Relaxed structures from a DFT study of the reaction Si-H + CH3OH → Si-OCH3 + H2 of one molecule with one Si-H bond in hydrogenated amorphous silicon carbonitride (SiCN:H) with 39% H (modelled as Si36N22C28H54)

They can include metastable forms, forms that only their symmetry keeps from distorting, and reference structures, such as a clean host or a free molecule. Many lattices were held, and may come from another functional. Learned potentials proposed many of the starting structures, and made any amorphous part.

A cell of the film with the gas or its products, at a minimum along the reaction's path (29 C, 58 H, 22 N, 1 O and 36 Si atoms), relaxed in r2SCAN+rVV10:
146
Lattice="11.5693 0.2679 -0.4327 0.2692 11.4984 0.0281 -0.4302 0.0328 11.6362" pbc="T T T"
Si 4.583 1.531 -0.07
N 2.438 7.065 -0.063
H 5.491 8.02 -0.128
C 7.874 11.277 0.23
Si 8.819 1.186 0.436
H 8.275 3.599 0.402
N 4.965 3.182 0.513
C 5.376 7.104 0.461
H 0.403 3.656 0.691
H 0.508 5.549 0.751
H 11.416 8.655 0.839
H 3.564 9.934 0.824
C 0.188 2.612 0.901
H 9.867 6.722 0.912
H 8.151 6.275 1.042
C 8.019 2.797 1.114
Si 3.419 3.87 1.069
Si 3.675 6.985 1.2
H 4.785 11.016 1.197
Si 1.769 1.702 1.313
H 11.022 2.904 1.27
H 6.13 7.127 1.254
C 0.732 9.035 1.25
Si 0.352 10.867 1.317
C 5.055 0.45 1.357
C 9 6.688 1.588
C 10.173 0.49 1.676
Si 6.277 3.273 1.681
N 1.518 0.114 1.938
Si 6.981 11.202 1.929
H 10.719 1.383 2.012
H 8.587 3.051 2.028
O 8.61 7.992 2.024
H 6.423 4.706 2.061
C 3.364 5.39 2.084
C 2.909 2.597 2.395
H 9.233 6.024 2.433
H 4.066 9.105 2.432
H 11.576 7.037 2.538
H 9.341 8.403 2.511
C 3.468 8.204 2.618
Si 4.315 1.431 2.728
H 4.283 5.244 2.68
Si 1.658 8.623 2.832
N 6.277 9.963 2.966
N 7.792 0.543 3.084
N 5.723 2.398 3.1
H 6.811 9.105 3.12
H 9.673 9.974 3.446
Si 9.69 11.464 3.352
C 0.915 7.067 3.506
Si 2.123 5.652 3.554
Si 2.121 11.503 3.646
H 5.633 6.921 3.78
N 1.457 9.949 3.944
C 3.655 0.253 4.033
Si 2.09 2.828 4.032
N 1.141 4.28 4.032
Si 6.877 1.606 4.118
Si 4.302 7.486 4.164
N 1.042 1.432 4.263
H 7.315 3.781 4.399
Si 5.352 10.538 4.363
H 0.636 7.194 4.561
N 7.732 2.929 4.776
H 10.768 5.89 4.806
N 3.341 6.08 4.776
N 10.27 0.406 4.892
H 1.195 9.659 4.874
Si 11.379 1.754 5.027
N 10.503 3.257 5.038
H 5.452 4.577 5.102
C 5.915 0.542 5.288
C 4.752 8.963 5.296
Si -0.014 4.385 5.371
H 9.539 8.8 5.401
Si 4.167 1.226 5.591
C 3.23 2.939 5.568
Si 4.068 4.698 5.628
H 8.568 5.757 5.657
Si 8.96 3.299 5.913
H 3.874 9.261 5.889
H 5.518 8.624 6.011
H 8.342 9.941 6.032
H 6.518 0.381 6.189
C 9.329 9.499 6.218
H 0.795 8.688 6.443
H 1.53 10.312 6.359
Si 10.658 10.803 6.357
C 8.663 5.049 6.487
N 0.944 4.38 6.817
N 0.74 1.615 6.928
H 1.503 5.226 6.945
C 0.793 9.692 6.891
Si 1.91 2.945 7.002
N 3.816 0.451 7.081
H 7.726 5.08 7.057
H 9.466 5.402 7.144
H 9.273 8.919 7.145
H 4.516 11.025 7.143
N 8.536 2.277 7.31
N 4.074 5.105 7.307
H 7.581 2.632 7.464
H 4.193 6.078 7.569
C 10.634 11.672 8.046
H 5.505 3.068 8.108
H 7.193 11.17 8.087
H 2.887 8.813 8.436
Si 0.334 1.009 8.482
Si 8.813 1.095 8.549
Si 4.323 3.895 8.517
Si 1.669 9.673 8.539
Si 3.3 0.945 8.63
C 2.82 2.782 8.615
H 0.671 6.214 8.864
N 7.759 11.502 8.864
H 11.189 5.165 8.979
C 2.054 11.433 9.024
H 9.28 8.777 9.329
H 10.83 6.859 9.416
H 5.58 1.277 9.453
Si 10.909 10.522 9.571
N 0.19 2.338 9.658
C 0.06 5.858 9.699
H 4.651 4.571 9.788
N 0.621 9.053 9.807
C 4.673 0.868 9.905
H 6.66 9.447 9.99
C 9.408 9.536 10.116
H 5.17 11.308 10.134
H 8.522 2.832 10.213
Si 1.788 2.861 10.184
Si 7.777 10.402 10.25
C 9 1.844 10.306
Si 10.801 2.003 10.571
H 3.579 9.628 10.769
Si 1.912 11.434 10.854
H 9.659 8.984 11.028
N 2.008 4.239 11.248
C 0.049 11.458 11.22
Si 1.054 5.695 11.253
H 6.356 0.375 11.365
C 2.316 1.545 11.389
H 5.15 6.282 11.441
Si 1.371 8.686 11.367
C 2.76 9.894 11.447

A cell of the film with the gas or its products, at a minimum along the reaction's path (29 C, 58 H, 22 N, 1 O and 36 Si atoms), relaxed in r2SCAN+rVV10:
146
Lattice="11.5693 0.2679 -0.4327 0.2692 11.4984 0.0281 -0.4302 0.0328 11.6362" pbc="T T T"
H 5.516 8.028 -0.125
C 7.847 11.221 0.139
Si 8.801 1.129 0.342
H 8.282 3.543 0.341
N 4.957 3.132 0.425
C 5.372 7.067 0.381
H 0.379 3.612 0.602
H 0.511 5.505 0.701
H 11.426 8.601 0.737
H 3.56 9.884 0.721
C 0.171 2.566 0.811
C 8.009 2.733 1.036
Si 3.415 3.824 0.985
Si 3.669 6.946 1.124
H 4.758 10.968 1.092
Si 1.755 1.66 1.217
H 11.009 2.853 1.185
H 6.137 6.978 1.16
C 0.733 8.99 1.164
Si 0.344 10.819 1.223
C 5.028 0.401 1.257
C 10.151 0.434 1.579
Si 6.269 3.216 1.592
H 8.736 9.153 1.693
N 1.504 0.075 1.846
Si 6.944 11.16 1.839
H 10.687 1.334 1.912
H 8.568 2.967 1.961
H 6.42 4.646 1.982
C 3.368 5.344 2.001
C 2.897 2.549 2.302
H 10.008 8.055 2.251
H 11.616 6.944 2.379
H 4.063 9.063 2.35
C 3.459 8.168 2.541
Si 4.297 1.381 2.632
H 4.287 5.198 2.596
C 9.233 8.747 2.586
Si 1.651 8.574 2.761
N 6.213 9.924 2.873
N 7.778 0.447 3.007
N 5.717 2.329 3.003
H 6.76 9.1 3.115
H 8.506 8.167 3.172
Si 9.685 11.395 3.254
C 0.911 7.002 3.395
O 9.816 9.747 3.397
Si 2.12 5.599 3.467
Si 2.106 11.45 3.555
H 5.621 6.893 3.715
C 3.631 0.212 3.938
Si 2.074 2.774 3.939
N 1.132 4.225 3.929
N 1.5 9.879 3.909
Si 6.863 1.536 4.029
Si 4.282 7.449 4.093
N 1.024 1.377 4.172
H 7.304 3.713 4.29
Si 5.307 10.502 4.286
H 0.571 7.123 4.433
H 0.657 9.809 4.47
H 10.718 5.808 4.642
N 7.719 2.863 4.672
N 3.333 6.032 4.692
N 10.255 0.343 4.785
Si 11.36 1.695 4.933
N 10.48 3.194 4.936
H 5.438 4.517 5.015
C 5.886 0.497 5.204
C 4.716 8.929 5.222
Si -0.045 4.326 5.25
Si 4.138 1.187 5.5
C 3.207 2.897 5.477
Si 4.054 4.649 5.541
H 9.274 8.78 5.505
H 8.625 5.719 5.621
Si 8.941 3.234 5.814
H 3.821 9.224 5.789
H 8.237 10.155 5.881
H 5.473 8.605 5.954
H 6.474 0.337 6.114
C 9.122 9.597 6.213
H 1.42 10.207 6.187
H 0.713 8.619 6.344
Si 10.592 10.752 6.281
C 8.633 4.968 6.418
H 10.676 7.482 6.457
N 0.908 4.343 6.705
N 0.711 1.576 6.837
H 1.475 5.189 6.805
C 0.713 9.621 6.789
Si 1.877 2.907 6.907
H 7.654 4.993 6.912
H 10.977 6.973 6.905
N 3.782 0.411 6.984
H 4.434 10.963 7.035
N 8.506 2.207 7.204
N 4.059 5.059 7.218
H 9.387 5.265 7.155
H 8.906 9.177 7.199
H 7.541 2.544 7.335
H 4.154 6.034 7.481
H 5.477 3.016 8.008
H 7.177 11.124 7.998
C 10.614 11.636 7.964
H 2.847 8.767 8.306
Si 0.312 0.966 8.39
Si 4.3 3.846 8.425
Si 1.625 9.622 8.418
Si 3.269 0.902 8.533
Si 8.792 1.05 8.463
C 2.791 2.743 8.52
H 0.75 6.057 8.814
N 7.735 11.46 8.778
H 11.155 5.119 8.947
C 2.028 11.382 8.923
H 5.555 1.236 9.349
H 10.905 6.858 9.286
H 9.278 8.716 9.261
Si 10.894 10.478 9.482
N 0.169 2.296 9.57
C 0.08 5.793 9.638
H 4.634 4.513 9.699
N 0.604 9.007 9.718
C 4.649 0.827 9.804
H 6.644 9.395 9.89
C 9.392 9.492 10.034
H 5.147 11.267 10.029
Si 1.768 2.82 10.096
H 8.497 2.784 10.133
C 8.978 1.797 10.219
Si 7.757 10.356 10.151
Si 10.782 1.957 10.483
H 3.568 9.585 10.661
Si 1.896 11.385 10.754
H 9.656 8.957 10.952
C 0.034 11.413 11.129
N 1.999 4.19 11.172
Si 1.05 5.646 11.199
H 6.327 0.313 11.269
C 2.298 1.498 11.291
H 5.104 6.301 11.284
Si 1.365 8.642 11.275
C 2.753 9.849 11.345
Si 4.135 1.52 11.467
N 2.004 7.054 11.496

A cell of the film after the reaction, with the volatile product taken out (29 C, 56 H, 22 N, 1 O and 36 Si atoms), relaxed in r2SCAN+rVV10:
144
Lattice="11.5693 0.2679 -0.4327 0.2692 11.4984 0.0281 -0.4302 0.0328 11.6362" pbc="T T T"
Si 4.564 1.491 -0.165
H 5.509 8.031 -0.117
C 7.848 11.231 0.14
Si 8.803 1.139 0.346
H 8.278 3.552 0.344
N 4.952 3.138 0.427
C 5.363 7.069 0.386
H 0.386 3.623 0.601
H 0.446 5.518 0.574
H 3.555 9.899 0.735
C 0.175 2.578 0.812
H 11.421 8.613 0.753
C 8.007 2.741 1.039
Si 3.408 3.833 0.981
Si 3.659 6.949 1.129
H 4.76 10.974 1.095
Si 1.755 1.666 1.219
H 11.012 2.866 1.184
H 6.128 6.975 1.164
C 0.729 9.001 1.182
Si 0.343 10.829 1.229
C 5.029 0.407 1.261
C 10.151 0.444 1.586
Si 6.265 3.222 1.595
H 8.743 9.137 1.718
Si 6.946 11.165 1.839
N 1.502 0.084 1.853
H 10.686 1.345 1.92
H 8.566 2.977 1.964
H 6.415 4.652 1.986
C 3.36 5.348 2.004
C 2.896 2.557 2.304
H 10.007 8.04 2.299
H 4.067 9.064 2.355
Si 4.296 1.387 2.635
H 4.28 5.196 2.596
C 3.459 8.173 2.55
C 9.236 8.743 2.619
H 0.059 6.677 2.795
Si 1.653 8.582 2.774
N 6.214 9.926 2.87
N 7.778 0.449 3.01
N 5.717 2.333 3.008
H 6.755 9.096 3.104
H 8.504 8.181 3.216
Si 9.685 11.4 3.261
C 0.913 7.005 3.395
O 9.826 9.754 3.412
Si 2.121 5.604 3.477
Si 2.107 11.457 3.562
H 5.624 6.894 3.715
C 3.633 0.213 3.94
Si 2.073 2.779 3.942
N 1.132 4.233 3.945
N 1.498 9.887 3.931
Si 6.864 1.538 4.032
Si 4.286 7.449 4.098
N 1.023 1.385 4.174
H 7.316 3.71 4.283
Si 5.31 10.503 4.284
H 0.555 7.127 4.426
H 0.587 9.862 4.385
N 7.726 2.862 4.675
H 10.749 5.836 4.714
N 3.338 6.032 4.698
N 10.263 0.338 4.796
Si 11.363 1.697 4.941
N 10.487 3.203 4.95
H 5.443 4.515 5.009
C 5.889 0.495 5.204
C 4.725 8.93 5.224
Si -0.031 4.333 5.279
Si 4.143 1.184 5.503
C 3.214 2.893 5.478
Si 4.062 4.646 5.542
H 8.521 5.694 5.497
H 9.363 8.687 5.608
Si 8.942 3.253 5.817
H 3.834 9.224 5.798
H 8.24 10.041 5.796
H 5.487 8.607 5.951
H 6.482 0.329 6.11
H 1.365 9.809 6.075
C 9.128 9.56 6.223
C 8.611 5.011 6.35
Si 10.584 10.735 6.289
H 0.452 8.43 6.623
N 0.926 4.328 6.724
N 0.722 1.567 6.838
C 0.644 9.494 6.835
Si 1.892 2.895 6.911
H 7.66 5.038 6.896
H 1.477 5.178 6.858
N 3.792 0.405 6.988
H 9.39 5.404 7.013
H 4.443 10.958 7.035
N 8.518 2.245 7.222
N 4.081 5.049 7.221
H 8.872 9.217 7.23
H 7.557 2.587 7.364
H 4.172 6.024 7.489
H 5.485 2.993 7.995
H 7.179 11.144 7.995
C 10.612 11.638 7.965
H 2.838 8.757 8.324
Si 0.314 0.961 8.39
Si 4.317 3.83 8.422
Si 1.614 9.611 8.427
Si 3.273 0.891 8.536
Si 8.798 1.066 8.465
C 2.803 2.732 8.523
H 11.316 5.153 8.748
H 0.819 6.229 8.743
N 7.737 11.478 8.777
C 2.027 11.374 8.922
H 10.907 6.83 9.199
H 9.278 8.721 9.274
H 5.554 1.225 9.353
C 0.154 5.842 9.522
Si 10.89 10.486 9.491
N 0.177 2.293 9.57
H 4.663 4.489 9.697
N 0.598 9.015 9.741
C 4.649 0.82 9.812
H 6.639 9.414 9.885
C 9.386 9.504 10.041
H 5.147 11.261 10.046
Si 1.774 2.819 10.093
H 8.503 2.796 10.139
Si 7.754 10.371 10.149
C 8.982 1.808 10.224
Si 10.786 1.967 10.485
H 3.564 9.585 10.677
Si 1.894 11.387 10.755
H 9.646 8.976 10.965
Si 1.052 5.662 11.131
C 0.033 11.422 11.135
N 1.999 4.2 11.158
H 6.329 0.327 11.274
C 2.298 1.501 11.293
H 5.091 6.304 11.288
Si 1.36 8.652 11.293
C 2.75 9.856 11.359
N 1.996 7.061 11.503

A cell of the film after the reaction, with the volatile product taken out (29 C, 56 H, 22 N, 1 O and 36 Si atoms), relaxed in r2SCAN+rVV10:
144
Lattice="11.5693 0.2679 -0.4327 0.2692 11.4984 0.0281 -0.4302 0.0328 11.6362" pbc="T T T"
Si 4.559 1.493 -0.167
H 5.509 8.032 -0.111
C 7.843 11.229 0.141
Si 8.798 1.138 0.345
H 8.273 3.551 0.34
N 4.947 3.14 0.426
C 5.361 7.069 0.391
H 0.425 5.525 0.533
H 0.381 3.624 0.596
H 11.418 8.612 0.749
H 3.551 9.902 0.736
C 0.169 2.579 0.809
C 8.002 2.741 1.036
Si 3.402 3.834 0.979
Si 3.656 6.949 1.131
H 4.757 10.977 1.095
Si 1.749 1.667 1.218
H 11.005 2.868 1.181
H 6.126 6.974 1.169
C 0.726 9.002 1.18
Si 0.338 10.83 1.227
C 5.025 0.41 1.26
C 10.146 0.443 1.585
Si 6.26 3.224 1.593
H 8.746 9.147 1.698
Si 6.941 11.168 1.84
N 1.497 0.084 1.851
H 10.681 1.345 1.919
H 8.561 2.979 1.96
H 6.412 4.654 1.983
C 3.355 5.347 2.003
C 2.891 2.557 2.302
H 10.005 8.046 2.282
H 4.061 9.066 2.355
C 3.453 8.174 2.55
Si 4.292 1.389 2.634
H 4.274 5.193 2.597
C 9.231 8.746 2.6
H 0.055 6.676 2.785
Si 1.647 8.582 2.772
N 6.21 9.928 2.87
N 7.774 0.454 3.01
N 5.712 2.337 3.007
H 6.75 9.097 3.102
H 8.494 8.179 3.185
Si 9.68 11.399 3.26
C 0.905 7.003 3.389
O 9.812 9.752 3.406
Si 2.115 5.604 3.474
Si 2.104 11.456 3.559
H 5.616 6.894 3.71
C 3.629 0.214 3.939
Si 2.068 2.779 3.941
N 1.125 4.232 3.942
N 1.493 9.886 3.929
Si 6.859 1.543 4.033
Si 4.279 7.45 4.097
N 1.019 1.383 4.172
H 7.306 3.718 4.293
Si 5.307 10.505 4.284
H 0.542 7.124 4.419
H 0.583 9.862 4.384
N 7.716 2.868 4.68
H 10.738 5.829 4.707
N 3.33 6.034 4.696
N 10.26 0.332 4.794
Si 11.359 1.692 4.938
N 10.48 3.195 4.943
H 5.435 4.522 5.022
C 5.885 0.497 5.203
C 4.722 8.931 5.223
Si -0.04 4.327 5.274
Si 4.138 1.185 5.502
C 3.208 2.893 5.476
Si 4.05 4.65 5.545
H 8.559 5.703 5.57
H 9.364 8.679 5.609
Si 8.941 3.243 5.82
H 3.832 9.225 5.798
H 8.241 10.034 5.79
H 5.485 8.607 5.948
H 6.478 0.331 6.109
H 1.367 9.826 6.079
C 9.128 9.553 6.221
Si 10.582 10.73 6.288
C 8.644 4.99 6.397
H 0.465 8.433 6.609
N 0.914 4.321 6.72
N 0.717 1.561 6.836
C 0.646 9.496 6.833
Si 1.885 2.892 6.909
H 1.457 5.174 6.865
N 3.788 0.407 6.987
H 7.703 5.02 6.96
H 4.441 10.96 7.035
H 9.444 5.337 7.063
N 8.509 2.22 7.212
N 4.052 5.055 7.224
H 8.868 9.213 7.229
H 7.543 2.557 7.344
H 4.149 6.03 7.49
H 5.478 3.01 7.998
H 7.168 11.136 8
C 10.608 11.632 7.965
H 2.836 8.757 8.326
Si 0.309 0.959 8.389
Si 4.303 3.837 8.424
Si 1.612 9.611 8.427
Si 3.268 0.892 8.535
Si 8.791 1.054 8.464
C 2.795 2.732 8.521
H 0.88 6.272 8.735
N 7.732 11.467 8.779
C 2.023 11.374 8.921
H -0.181 4.898 9.111
H 10.935 6.826 9.148
H 9.277 8.716 9.28
H 5.55 1.23 9.352
C 0.198 5.854 9.483
Si 10.887 10.483 9.492
N 0.168 2.295 9.565
H 4.643 4.499 9.699
N 0.597 9.015 9.741
C 4.645 0.823 9.81
H 6.636 9.405 9.893
C 9.385 9.5 10.045
H 5.145 11.264 10.044
Si 1.766 2.82 10.09
H 8.493 2.789 10.131
C 8.976 1.803 10.221
Si 7.751 10.364 10.153
Si 10.78 1.967 10.482
H 3.563 9.588 10.679
Si 1.89 11.388 10.755
H 9.646 8.974 10.97
Si 1.055 5.666 11.113
C 0.029 11.423 11.133
N 1.994 4.2 11.155
H 6.324 0.324 11.273
C 2.293 1.503 11.291
H 5.091 6.305 11.291
Si 1.359 8.653 11.293
C 2.747 9.858 11.359
N 1.996 7.062 11.502

A cell of the film with the gas or its products, at a minimum along the reaction's path (29 C, 58 H, 22 N, 1 O and 36 Si atoms), relaxed in r2SCAN+rVV10:
146
Lattice="11.5693 0.2679 -0.4327 0.2692 11.4984 0.0281 -0.4302 0.0328 11.6362" pbc="T T T"
C 7.798 11.071 0.093
H 8.172 3.385 0.228
Si 8.747 0.983 0.3
C 5.295 6.878 0.295
N 4.889 2.989 0.379
H 0.368 5.375 0.491
H 0.333 3.468 0.554
H 11.346 8.464 0.705
H 3.493 9.742 0.686
C 0.117 2.424 0.767
Si 3.344 3.679 0.93
C 7.942 2.595 0.963
H 10.951 2.716 1.137
Si 3.6 6.789 1.062
H 6.074 6.803 1.062
C 0.66 8.846 1.112
H 4.709 10.823 1.058
C 4.979 0.256 1.22
Si 1.696 1.511 1.175
Si 0.281 10.675 1.18
C 10.099 0.292 1.54
Si 6.208 3.08 1.539
Si 6.904 11.021 1.794
N 1.716 11.422 1.829
H 10.636 1.19 1.876
H 8.521 2.87 1.863
H 6.363 4.511 1.921
C 3.289 5.196 1.947
C 2.835 2.405 2.256
H 3.994 8.912 2.292
H 11.497 6.855 2.394
H 4.207 5.047 2.543
C 3.398 8.011 2.477
Si 4.241 1.244 2.589
Si 1.584 8.43 2.693
N 6.202 9.771 2.831
N 7.717 0.352 2.944
N 5.65 2.207 2.961
H 6.796 8.985 3.098
Si 9.613 11.254 3.211
H 9.567 9.765 3.284
Si 2.048 5.46 3.415
C 0.841 6.872 3.36
Si 2.045 11.311 3.509
H 5.56 6.731 3.65
N 1.39 9.754 3.808
Si 2.017 2.634 3.894
N 1.07 4.086 3.89
C 3.848 11.564 3.922
Si 6.801 1.41 3.977
Si 4.226 7.294 4.026
N 0.966 1.24 4.125
Si 5.267 10.354 4.229
H 7.209 3.579 4.29
H 0.56 7.002 4.415
N 7.651 2.731 4.645
N 3.268 5.889 4.638
H 10.707 5.7 4.663
H 1.111 9.467 4.733
N 10.46 11.708 4.78
Si 11.301 1.56 4.888
N 10.428 3.066 4.9
H 5.376 4.386 4.952
C 5.839 0.35 5.151
Si -0.084 4.192 5.226
H 9.454 8.63 5.25
C 4.673 8.775 5.158
C 3.157 2.747 5.428
H 8.531 5.559 5.378
Si 4.091 1.037 5.454
Si 3.996 4.506 5.49
H 3.793 9.07 5.748
Si 8.885 3.126 5.764
H 5.437 8.438 5.876
H 8.262 9.748 5.934
H 6.442 0.185 6.051
C 9.255 9.307 6.087
H 1.452 10.116 6.22
Si 10.581 10.614 6.222
C 8.569 4.901 6.253
H 0.713 8.495 6.311
N 0.872 4.182 6.671
N 0.663 1.422 6.788
H 1.428 5.029 6.805
H 7.597 4.97 6.757
C 0.715 9.501 6.756
N 3.737 0.257 6.941
Si 1.838 2.749 6.862
H 9.337 5.299 6.928
H 9.222 8.706 7.002
H 4.418 10.823 6.998
N 8.467 2.148 7.205
N 4.014 4.904 7.17
H 7.474 2.412 7.286
H 4.177 5.871 7.436
H 5.415 2.828 7.921
H 7.091 11.021 7.949
C 10.556 11.492 7.907
Si 0.261 0.822 8.344
H 2.811 8.622 8.3
Si 8.741 0.921 8.419
Si 4.27 3.682 8.369
Si 1.593 9.483 8.403
Si 3.225 0.755 8.491
C 2.746 2.588 8.472
H 8.166 4.11 8.703
H 11.268 5.021 8.659
H 0.813 6.067 8.674
N 7.682 11.329 8.716
C 1.979 11.242 8.887
H 8.281 6.428 9.074
H 10.894 6.713 9.098
H 9.212 8.61 9.164
H 5.504 1.097 9.319
O 7.542 4.487 9.344
C 0.122 5.701 9.44
Si 10.837 10.343 9.434
N 0.115 2.151 9.523
H 4.608 4.327 9.648
N 0.545 8.869 9.672
C 4.599 0.679 9.767
H 6.588 9.265 9.826
C 8.094 5.692 9.868
Si 1.718 2.672 10.043
C 9.332 9.357 9.964
H 5.099 11.12 9.993
H 8.422 2.607 10.112
Si 7.702 10.224 10.095
C 8.932 1.635 10.181
Si 10.729 1.813 10.44
H 9.032 5.511 10.413
H 7.355 6.105 10.56
H 3.51 9.435 10.632
Si 1.842 11.244 10.717
H 9.588 8.791 10.866
N 1.935 4.05 11.107
Si 0.992 5.512 11.064
C -0.017 11.27 11.085
H 4.997 6.085 11.222
Si 1.298 8.5 11.232
C 2.242 1.356 11.251
C 2.691 9.704 11.308
H 6.545 11.664 11.26
Si 4.08 1.375 11.428
N 1.933 6.91 11.439
H 5.009 7.852 11.391

A cell of the film with the gas or its products, at a minimum along the reaction's path (29 C, 58 H, 22 N, 1 O and 36 Si atoms), relaxed in r2SCAN+rVV10:
146
Lattice="11.5693 0.2679 -0.4327 0.2692 11.4984 0.0281 -0.4302 0.0328 11.6362" pbc="T T T"
C 7.818 11.067 0.076
Si 8.768 0.978 0.291
H 8.224 3.381 0.262
C 5.315 6.879 0.281
N 4.922 2.981 0.366
H 0.366 5.368 0.425
H 0.361 3.459 0.548
H 11.363 8.455 0.684
H 3.514 9.732 0.665
C 0.145 2.415 0.76
Si 3.369 3.668 0.915
C 7.969 2.584 0.978
Si 3.617 6.781 1.043
H 6.094 6.795 1.047
H 4.726 10.813 1.047
H 10.981 2.705 1.132
C 0.677 8.836 1.093
C 4.999 0.245 1.208
Si 1.721 1.498 1.163
Si 0.299 10.666 1.165
C 10.12 0.282 1.529
Si 6.233 3.066 1.546
Si 6.924 11.004 1.777
N 1.737 11.409 1.815
H 10.658 1.179 1.865
H 8.535 2.836 1.894
H 6.374 4.501 1.919
C 3.312 5.187 1.927
C 2.862 2.393 2.243
H 4.009 8.902 2.276
H 11.514 6.841 2.365
H 4.228 5.041 2.526
C 3.413 8.001 2.459
Si 4.263 1.228 2.581
Si 1.599 8.418 2.674
N 6.216 9.753 2.81
N 7.737 0.327 2.933
N 5.673 2.188 2.963
H 6.811 8.967 3.079
Si 9.635 11.238 3.198
C 0.856 6.858 3.334
H 9.601 9.75 3.272
Si 2.063 5.446 3.389
Si 2.061 11.298 3.495
H 5.573 6.714 3.627
N 1.404 9.741 3.791
Si 2.034 2.62 3.876
N 1.088 4.071 3.861
C 3.863 11.547 3.908
Si 6.826 1.379 3.972
Si 4.241 7.28 4.006
N 0.982 1.227 4.112
Si 5.282 10.334 4.212
H 0.57 6.983 4.389
H 7.101 3.502 4.482
H 10.717 5.69 4.627
N 3.279 5.875 4.614
N 7.681 2.679 4.661
H 1.131 9.45 4.718
N 10.465 11.705 4.774
Si 11.31 1.557 4.87
N 10.437 3.059 4.861
H 5.389 4.381 4.942
C 5.852 0.317 5.136
C 4.686 8.755 5.139
Si -0.078 4.179 5.191
H 9.491 8.603 5.243
H 8.459 5.542 5.336
Si 4.111 1.019 5.439
C 3.174 2.733 5.413
Si 4.003 4.495 5.468
H 3.806 9.051 5.73
Si 8.908 3.128 5.775
H 5.451 8.419 5.858
H 8.283 9.721 5.904
C 9.277 9.288 6.07
H 6.728 11.65 6.063
C 8.563 4.907 6.222
H 1.466 10.117 6.205
Si 10.594 10.603 6.211
H 0.73 8.492 6.293
N 0.882 4.173 6.635
C 0.731 9.497 6.74
N 0.67 1.417 6.772
Si 1.843 2.74 6.84
H 1.435 5.022 6.762
H 7.622 4.957 6.786
N 3.755 0.25 6.931
H 9.349 5.337 6.854
H 9.237 8.696 6.991
H 4.424 10.81 6.987
N 4.009 4.907 7.146
N 8.65 2.297 7.324
H 4.11 5.882 7.409
H 8.145 3.025 7.848
C 10.565 11.48 7.894
H 5.444 2.876 7.972
H 7.005 11.17 7.984
Si 0.264 0.819 8.329
Si 4.25 3.689 8.346
H 2.826 8.619 8.286
Si 8.769 0.946 8.415
Si 1.606 9.48 8.387
Si 3.236 0.748 8.477
C 2.752 2.583 8.456
H 11.332 5.022 8.59
H 0.94 6.023 8.633
N 7.71 11.34 8.693
C 1.99 11.239 8.87
H 11.008 6.735 8.992
H 9.223 8.595 9.156
H 5.517 1.106 9.301
C 0.207 5.69 9.376
Si 10.848 10.335 9.417
N 0.135 2.141 9.516
H 4.545 4.382 9.626
O 7.355 4.521 9.572
H 7.42 6.62 9.554
C 4.617 0.678 9.749
H 8.97 5.751 9.713
N 0.56 8.862 9.656
H 6.426 4.478 9.847
H 6.589 9.286 9.794
C 9.338 9.354 9.946
Si 1.732 2.659 10.033
C 7.92 5.757 10.014
H 5.125 11.119 9.97
H 8.468 2.629 10.102
Si 7.713 10.233 10.062
C 8.954 1.643 10.183
Si 10.75 1.808 10.433
H 3.526 9.426 10.61
Si 1.858 11.235 10.701
H 9.583 8.803 10.861
Si 1.019 5.502 11.028
N 1.961 4.04 11.093
H 7.867 5.859 11.106
C -0.001 11.261 11.07
C 2.265 1.345 11.238
H 5.017 6.092 11.2
Si 1.315 8.491 11.214
C 2.708 9.695 11.288
H 6.565 11.667 11.251
Si 4.102 1.364 11.417
N 1.954 6.901 11.42
H 5.032 7.857 11.385
